Relaxed structures: P-421c Pd4Se(100) on R-3c InF3(0001)

3 cells of Pd4Se(100) on 4 of InF3(0001), with [010] along [11-20]; the film is strained by +3.4% and −3.3% in the plane and +0.0% along its normal. The learned potential PET-MAD placed the film on the substrate, for up to three pairs of terminations. DFT then relaxed up to 6 Å on each side of the interface, with the rest of the substrate held and the rest of the film rigid, and the same atoms of each slab alone.

The interface (96 F, 32 In, 60 Pd and 15 Se atoms), relaxed in r2SCAN+rVV10:
203
Lattice="-2.5413 4.4017 0 -15.2481 -8.8035 0 0 0 44.8" pbc="T T F"
F -15.198 -4.46 6.6
F -7.574 -0.059 6.6
F -9.708 -3.313 6.702
F -10.42 -0.824 6.707
F -2.084 1.088 6.702
F -2.796 3.577 6.707
F -12.957 -2.615 6.84
F -5.333 1.786 6.84
F -14.5 -6.944 6.859
F -6.876 -2.542 6.859
F -11.975 -5.168 7.016
F -4.351 -0.766 7.016
In -16.285 -6.056 7.452
In -8.661 -1.655 7.452
In -12.525 -7.075 7.606
In -9.869 -5.178 7.55
In -4.901 -2.673 7.606
In -2.245 -0.776 7.55
F -16.228 -4.487 8.953
F -8.604 -0.086 8.953
F -13.493 -5.939 9.14
F -8.502 -2.934 9.112
F -5.869 -1.537 9.14
F -11.072 -1.382 9.1
F -0.878 1.467 9.112
F -3.448 3.019 9.1
F -10.898 -4.428 9.246
F -13.74 -3.006 9.218
F -3.274 -0.027 9.246
F -6.116 1.396 9.218
In -12.685 -4.416 10.325
In -5.061 -0.015 10.325
In -7.638 -4.381 10.37
In -0.014 0.021 10.37
F -14.38 -7.372 11.572
F -11.901 -5.869 11.572
F -14.38 -4.366 11.572
F -9.297 -4.366 11.572
F -11.839 -2.97 11.572
F -6.756 -2.97 11.572
F -9.36 -1.467 11.572
F -4.277 -1.467 11.572
F -6.756 0.036 11.572
F -1.673 0.036 11.572
F -4.215 1.431 11.572
F -1.736 2.934 11.572
In -12.707 -7.336 12.807
In -10.165 -2.934 12.807
In -5.083 -2.934 12.807
In -2.541 1.467 12.807
F -13.575 -5.905 14.042
F -16.054 -4.402 14.042
F -10.971 -4.402 14.042
F -13.575 -2.898 14.042
F -8.492 -2.899 14.042
F -11.033 -1.503 14.042
F -5.951 -1.503 14.042
F -8.43 0 14.042
F -3.347 0 14.042
F -5.951 1.503 14.042
F -0.868 1.503 14.042
F -3.409 2.898 14.042
In -15.248 -5.869 15.277
In -10.165 -5.869 15.277
In -7.624 -1.467 15.277
In -2.541 -1.467 15.277
F -14.443 -7.336 16.512
F -16.922 -5.833 16.512
F -11.839 -5.833 16.512
F -14.38 -4.438 16.512
F -9.297 -4.438 16.512
F -11.901 -2.934 16.512
F -6.819 -2.934 16.512
F -9.297 -1.431 16.512
F -4.215 -1.431 16.512
F -6.756 -0.036 16.512
F -1.673 -0.036 16.512
F -4.277 1.467 16.512
In -12.707 -4.402 17.747
In -7.624 -4.402 17.747
In -5.083 0 17.747
In 0 0 17.747
F -13.512 -5.869 18.983
F -16.116 -4.366 18.983
F -11.033 -4.366 18.983
F -13.575 -2.97 18.983
F -8.492 -2.97 18.983
F -10.971 -1.467 18.983
F -5.888 -1.467 18.983
F -8.492 0.036 18.983
F -3.409 0.036 18.983
F -5.951 1.431 18.983
F -0.868 1.431 18.983
F -3.347 2.934 18.983
In -15.24 -2.952 20.231
In -10.151 -2.92 20.218
In -5.097 -2.941 20.226
In -2.547 1.466 20.171
F -14.526 -7.328 21.209
F -4.18 -1.425 21.306
F -1.622 0.021 21.336
F -4.262 1.485 21.34
F -11.68 -5.952 21.36
F -9.285 -4.357 21.458
F -11.79 -2.868 21.502
F -6.702 -2.818 21.542
F -6.879 -0.021 21.454
F -14.696 -4.461 21.577
F -9.281 -1.587 21.559
F -1.891 2.818 21.627
In -2.501 -1.415 22.506
In -15.38 -6.154 22.675
In -10.081 -5.785 22.694
In -7.599 -1.444 22.823
F -13.409 -6.228 23.384
F -3.296 0.186 23.531
F -6.096 1.598 23.658
F -11.283 -4.426 23.763
F -15.904 -7.649 23.947
F -8.511 0.041 23.905
F -13.531 -2.755 24.033
F -5.85 -1.137 24.03
F -11.202 -1.343 24.196
F -3.809 2.701 24.186
F -15.414 -4.795 24.299
F -8.212 -2.704 24.334
In -13.217 -4.711 24.753
In -4.783 0.563 24.889
Pd -5.969 -3.225 25.646
Pd -1.121 -0.131 25.771
Pd -10.962 -2.534 26.015
Pd -11.036 -5.817 26.105
Pd -8.569 -4.19 26.43
Pd -13.741 -6.73 26.638
Pd -16.043 -4.996 26.628
Pd -8.363 -1.482 26.646
Pd -3.676 -1.138 26.741
Pd -3.375 1.66 27.01
Pd -6.184 0.568 27.068
Pd -13.279 -4.032 27.236
Se -16.091 -7.282 27.403
Se -5.985 -1.769 27.442
Se -10.728 -4.08 27.737
Pd -1.659 -0.596 28.44
Pd -9.154 0.483 28.354
Pd -11.905 -6.406 28.574
Pd -11.615 -1.166 28.881
Pd -16.856 -3.92 28.973
Pd -9.114 -2.724 29.047
Pd -14.562 -5.628 29.148
Pd -4.221 -2.405 29.213
Pd -4.303 0.272 29.172
Pd -6.944 -0.881 29.587
Pd -1.979 2.155 29.556
Pd -12.159 -3.754 29.739
Se -14.681 -3.575 30.354
Se -9.583 -0.732 30.374
Se -4.473 2.329 30.352
Pd -11.011 -5.818 31.088
Pd -6.05 -2.973 31.11
Pd -0.903 0.083 31.065
Pd -13.861 -6.811 31.584
Pd -8.779 -3.876 31.584
Pd -3.696 -0.942 31.584
Pd -16.094 -5.162 31.736
Pd -11.011 -2.227 31.736
Pd -5.928 0.707 31.736
Pd -13.281 -4.151 32.285
Pd -8.199 -1.216 32.285
Pd -3.116 1.718 32.285
Se -15.943 -7.245 32.974
Se -10.861 -4.31 32.974
Se -5.778 -1.376 32.974
Pd -11.919 -6.495 33.692
Pd -6.837 -3.561 33.692
Pd -1.754 -0.626 33.692
Pd -16.788 -4.026 34.223
Pd -11.705 -1.092 34.223
Pd -6.622 1.843 34.223
Pd -14.525 -5.628 34.316
Pd -9.443 -2.694 34.316
Pd -4.36 0.241 34.316
Pd -12.241 -3.784 34.876
Pd -7.158 -0.85 34.876
Pd -2.076 2.085 34.876
Se -14.733 -3.565 35.638
Se -9.65 -0.631 35.638
Se -4.568 2.304 35.638
Pd -11.081 -5.883 36.413
Pd -5.998 -2.949 36.413
Pd -0.915 -0.014 36.413
Pd -13.975 -6.83 36.804
Pd -8.892 -3.895 36.804
Pd -3.81 -0.961 36.804
Pd -16.117 -5.179 36.967
Pd -11.035 -2.244 36.967
Pd -5.952 0.69 36.967
Pd -13.191 -4.224 37.393
Pd -8.108 -1.289 37.393
Pd -3.025 1.645 37.393
Se -15.957 -7.231 38.235
Se -10.874 -4.297 38.235
Se -5.791 -1.362 38.235

The strained slab of P-421c Pd4Se(100) alone (60 Pd and 15 Se atoms), relaxed in r2SCAN+rVV10:
75
Lattice="-2.5413 4.4017 0 -15.2481 -8.8035 0 0 0 25.6" pbc="T T F"
Pd -11.104 -6.116 6.669
Pd -6.028 -3.19 6.664
Pd -0.935 -0.243 6.671
Pd -13.77 -6.882 7.321
Pd -8.686 -3.956 7.32
Pd -3.595 -1.024 7.324
Pd -15.986 -5.104 7.419
Pd -10.903 -2.178 7.422
Pd -5.83 0.747 7.421
Pd -13.327 -4.216 7.72
Pd -8.241 -1.29 7.717
Pd -3.173 1.65 7.721
Se -16.027 -7.316 8.262
Se -10.937 -4.391 8.266
Se -5.85 -1.466 8.26
Pd -11.875 -6.588 9.22
Pd -6.789 -3.66 9.218
Pd -1.705 -0.718 9.223
Pd -16.836 -3.996 9.767
Pd -11.751 -1.064 9.77
Pd -6.667 1.869 9.77
Pd -14.479 -5.682 9.869
Pd -9.392 -2.748 9.868
Pd -4.311 0.185 9.87
Pd -12.155 -3.802 10.368
Pd -7.069 -0.87 10.364
Pd -1.992 2.067 10.367
Se -14.66 -3.645 11.103
Se -9.576 -0.712 11.104
Se -4.495 2.223 11.103
Pd -11.066 -5.875 11.814
Pd -5.983 -2.942 11.813
Pd -0.899 -0.006 11.815
Pd -13.86 -6.861 12.316
Pd -8.777 -3.927 12.316
Pd -3.695 -0.992 12.316
Pd -16.092 -5.213 12.468
Pd -11.009 -2.278 12.468
Pd -5.927 0.656 12.468
Pd -13.28 -4.202 13.018
Pd -8.197 -1.267 13.018
Pd -3.115 1.667 13.018
Se -15.942 -7.296 13.707
Se -10.859 -4.361 13.707
Se -5.777 -1.427 13.707
Pd -11.918 -6.546 14.425
Pd -6.835 -3.612 14.425
Pd -1.753 -0.677 14.425
Pd -14.524 -5.679 15.049
Pd -16.786 -4.077 14.955
Pd -9.441 -2.744 15.049
Pd -11.704 -1.142 14.955
Pd -4.358 0.19 15.049
Pd -6.621 1.792 14.955
Pd -12.24 -3.835 15.609
Pd -7.157 -0.9 15.609
Pd -2.074 2.034 15.609
Se -14.732 -3.616 16.37
Se -9.649 -0.681 16.37
Se -4.566 2.253 16.37
Pd -11.079 -5.934 17.146
Pd -5.997 -2.999 17.146
Pd -0.914 -0.065 17.146
Pd -13.974 -6.88 17.536
Pd -8.891 -3.946 17.536
Pd -3.808 -1.011 17.536
Pd -16.116 -5.23 17.699
Pd -11.033 -2.295 17.699
Pd -5.95 0.639 17.699
Pd -13.189 -4.274 18.126
Pd -8.106 -1.34 18.126
Pd -3.024 1.595 18.126
Se -15.955 -7.282 18.967
Se -10.873 -4.348 18.967
Se -5.79 -1.413 18.967

The interface (96 F, 32 In, 60 Pd and 15 Se atoms), relaxed in r2SCAN+rVV10:
203
Lattice="-2.5413 4.4017 0 -15.2481 -8.8035 0 0 0 44.8" pbc="T T F"
F -15.198 -4.46 6.741
F -7.574 -0.059 6.741
F -9.708 -3.313 6.842
F -10.42 -0.824 6.847
F -2.084 1.088 6.842
F -2.796 3.577 6.847
F -14.5 -6.944 7
F -12.957 -2.615 6.98
F -6.876 -2.542 7
F -5.333 1.786 6.98
F -11.975 -5.168 7.156
F -4.351 -0.766 7.156
In -16.285 -6.056 7.592
In -8.661 -1.655 7.592
In -12.525 -7.075 7.747
In -9.869 -5.178 7.69
In -4.901 -2.673 7.747
In -2.245 -0.776 7.69
F -16.228 -4.487 9.093
F -8.604 -0.086 9.093
F -11.072 -1.382 9.24
F -3.448 3.019 9.24
F -13.493 -5.939 9.281
F -8.502 -2.934 9.252
F -5.869 -1.537 9.281
F -0.878 1.467 9.252
F -10.898 -4.428 9.386
F -13.74 -3.006 9.358
F -3.274 -0.027 9.386
F -6.116 1.396 9.358
In -12.685 -4.416 10.465
In -7.638 -4.381 10.51
In -5.061 -0.015 10.465
In -0.014 0.021 10.51
F -14.38 -7.372 11.712
F -11.901 -5.869 11.712
F -14.38 -4.366 11.712
F -9.297 -4.366 11.712
F -11.839 -2.97 11.712
F -6.756 -2.97 11.712
F -9.36 -1.467 11.712
F -4.277 -1.467 11.712
F -6.756 0.036 11.712
F -1.673 0.036 11.712
F -4.215 1.431 11.712
F -1.736 2.934 11.712
In -12.707 -7.336 12.947
In -10.165 -2.934 12.947
In -5.083 -2.934 12.947
In -2.541 1.467 12.947
F -13.575 -5.905 14.182
F -16.054 -4.402 14.182
F -10.971 -4.402 14.182
F -13.575 -2.898 14.182
F -8.492 -2.899 14.182
F -11.033 -1.503 14.182
F -5.951 -1.503 14.182
F -8.43 0 14.182
F -3.347 0 14.182
F -5.951 1.503 14.182
F -0.868 1.503 14.182
F -3.409 2.898 14.182
In -15.248 -5.869 15.418
In -10.165 -5.869 15.418
In -7.624 -1.467 15.418
In -2.541 -1.467 15.418
F -14.443 -7.336 16.653
F -16.922 -5.833 16.653
F -11.839 -5.833 16.653
F -14.38 -4.438 16.653
F -9.297 -4.438 16.653
F -11.901 -2.934 16.653
F -6.819 -2.934 16.653
F -9.297 -1.431 16.653
F -4.215 -1.431 16.653
F -6.756 -0.036 16.653
F -1.673 -0.036 16.653
F -4.277 1.467 16.653
In -12.707 -4.402 17.888
In -7.624 -4.402 17.888
In -5.083 0 17.888
In 0 0 17.888
F -13.512 -5.869 19.123
F -16.116 -4.366 19.123
F -11.033 -4.366 19.123
F -13.575 -2.97 19.123
F -8.492 -2.97 19.123
F -10.971 -1.467 19.123
F -5.888 -1.467 19.123
F -8.492 0.036 19.123
F -3.409 0.036 19.123
F -5.951 1.431 19.123
F -0.868 1.431 19.123
F -3.347 2.934 19.123
In -12.724 -7.326 20.348
In -10.151 -2.94 20.349
In -2.531 1.484 20.349
In -7.624 1.444 20.371
F -11.941 -2.903 21.37
F -11.862 -5.82 21.529
F -14.385 -4.365 21.517
F -6.854 -2.908 21.459
F -4.127 -1.514 21.494
F -14.363 -7.176 21.599
F -16.864 -5.946 21.585
F -1.704 0.025 21.554
F -4.2 1.475 21.591
F -9.41 -4.37 21.696
F -7.035 -0.041 21.725
F -9.395 -1.617 21.796
In -12.749 -1.565 22.721
In -2.502 -1.429 22.768
In -15.196 -5.752 22.855
In -7.642 -1.666 22.932
F -5.653 -1.733 23.671
F -16.199 -4.259 23.777
F -13.826 -2.949 23.89
F -11.325 -2.501 23.908
F -13.396 -5.525 24.049
F -3.411 3.141 23.967
F -3.452 -0.092 24.119
F -5.736 1.521 24.094
F -8.034 -3.052 24.348
F -15.868 -6.963 24.383
F -10.608 -4.888 24.475
F -7.624 -0.263 24.557
In -12.421 -3.975 25.072
In -5.353 -0.253 25.061
Pd -0.944 0.201 25.588
Se -10.097 -1.293 26.014
Se -15.505 -4.289 26.118
Pd -8.802 0.773 26.365
Pd -11.745 -6.511 26.571
Se -4.409 2.76 26.674
Pd -9.277 -4.401 27.053
Pd -4.23 -1.725 27.098
Pd -14.489 -7.255 27.224
Pd -1.769 2.965 27.177
Pd -11.542 -2.751 27.319
Pd -6.305 0.099 27.508
Pd -13.685 -4.66 27.637
Pd -8.661 -1.848 27.79
Pd -3.574 0.835 27.787
Se -6.295 -2.207 28.345
Se -11.274 -4.969 28.461
Se -1.181 1.055 28.598
Pd -7.398 -4.253 29.143
Pd -2.178 -1.25 29.145
Pd -12.381 -7.142 29.19
Pd -14.917 -6.217 29.848
Pd -17.244 -4.637 29.753
Pd -12.175 -1.704 29.827
Pd -7.137 1.23 29.802
Pd -9.927 -3.341 29.862
Pd -4.835 -0.461 29.917
Pd -12.716 -4.379 30.386
Pd -7.624 -1.449 30.372
Pd -2.576 1.536 30.474
Se -15.162 -4.186 31.14
Se -10.053 -1.274 31.136
Se -5.013 1.644 31.116
Pd -11.564 -6.432 31.797
Pd -6.481 -3.497 31.797
Pd -1.399 -0.563 31.797
Pd -14.377 -7.439 32.344
Pd -9.294 -4.504 32.344
Pd -4.211 -1.57 32.344
Pd -16.609 -5.79 32.496
Pd -11.526 -2.856 32.496
Pd -6.444 0.079 32.496
Pd -13.797 -4.779 33.046
Pd -8.714 -1.845 33.046
Pd -3.631 1.09 33.046
Se -11.373 -4.951 33.71
Se -6.29 -2.017 33.71
Se -1.208 0.918 33.71
Pd -12.464 -7.168 34.475
Pd -7.381 -4.234 34.475
Pd -2.299 -1.299 34.475
Pd -17.33 -4.628 34.98
Pd -12.247 -1.694 34.98
Pd -7.165 1.241 34.98
Pd -15.069 -6.181 35.06
Pd -9.986 -3.247 35.06
Pd -4.904 -0.312 35.06
Pd -12.755 -4.441 35.603
Pd -7.673 -1.506 35.603
Pd -2.59 1.429 35.603
Se -15.201 -4.154 36.557
Se -10.118 -1.22 36.557
Se -5.035 1.715 36.557
Pd -11.577 -6.425 37.145
Pd -6.494 -3.491 37.145
Pd -1.412 -0.556 37.145
Pd -14.607 -7.475 37.424
Pd -9.525 -4.541 37.424
Pd -4.442 -1.606 37.424
Pd -16.679 -5.879 37.548
Pd -11.596 -2.944 37.548
Pd -6.514 -0.01 37.548
Pd -13.566 -4.845 38.13
Pd -8.483 -1.91 38.13
Pd -3.4 1.024 38.13

The strained slab of P-421c Pd4Se(100) alone (60 Pd and 15 Se atoms), relaxed in r2SCAN+rVV10:
75
Lattice="-2.5413 4.4017 0 -15.2481 -8.8035 0 0 0 25.6" pbc="T T F"
Se -15.131 -4.22 6.712
Se -10.048 -1.287 6.712
Se -4.966 1.647 6.713
Pd -11.498 -6.566 7.503
Pd -6.416 -3.632 7.504
Pd -1.334 -0.698 7.504
Pd -14.279 -7.378 7.949
Pd -9.196 -4.445 7.949
Pd -4.113 -1.51 7.95
Pd -16.494 -5.655 8.157
Pd -11.412 -2.723 8.157
Pd -6.329 0.212 8.157
Pd -13.705 -4.762 8.59
Pd -8.623 -1.828 8.591
Pd -3.54 1.106 8.591
Se -11.302 -4.889 9.228
Se -6.22 -1.955 9.228
Se -1.137 0.981 9.227
Pd -12.388 -7.13 10.041
Pd -7.305 -4.196 10.041
Pd -2.222 -1.261 10.041
Pd -17.268 -4.643 10.588
Pd -12.185 -1.708 10.588
Pd -7.102 1.226 10.588
Pd -14.971 -6.276 10.684
Pd -9.888 -3.342 10.684
Pd -4.805 -0.408 10.684
Pd -12.69 -4.377 11.218
Pd -7.607 -1.442 11.218
Pd -2.524 1.492 11.218
Se -15.133 -4.208 11.938
Se -10.05 -1.274 11.939
Se -4.967 1.661 11.939
Pd -11.529 -6.43 12.607
Pd -6.446 -3.496 12.607
Pd -1.363 -0.561 12.607
Pd -14.342 -7.437 13.154
Pd -9.259 -4.503 13.154
Pd -4.176 -1.568 13.154
Pd -16.574 -5.789 13.306
Pd -11.491 -2.854 13.306
Pd -6.408 0.08 13.306
Pd -13.762 -4.778 13.856
Pd -8.679 -1.843 13.856
Pd -3.596 1.091 13.856
Se -11.338 -4.95 14.519
Se -6.255 -2.015 14.519
Se -1.172 0.919 14.519
Pd -12.429 -7.167 15.285
Pd -7.346 -4.232 15.285
Pd -2.263 -1.298 15.285
Pd -17.295 -4.627 15.79
Pd -12.212 -1.692 15.79
Pd -7.13 1.242 15.79
Pd -15.034 -6.18 15.87
Pd -9.951 -3.245 15.87
Pd -4.868 -0.311 15.87
Pd -12.72 -4.439 16.412
Pd -7.638 -1.504 16.412
Pd -2.555 1.43 16.412
Se -15.166 -4.153 17.367
Se -10.083 -1.218 17.367
Se -5 1.716 17.367
Pd -11.542 -6.424 17.954
Pd -6.459 -3.489 17.954
Pd -1.376 -0.555 17.954
Pd -14.572 -7.474 18.233
Pd -9.489 -4.539 18.233
Pd -4.407 -1.605 18.233
Pd -16.644 -5.877 18.358
Pd -11.561 -2.943 18.358
Pd -6.478 -0.008 18.358
Pd -13.53 -4.843 18.94
Pd -8.448 -1.909 18.94
Pd -3.365 1.026 18.94
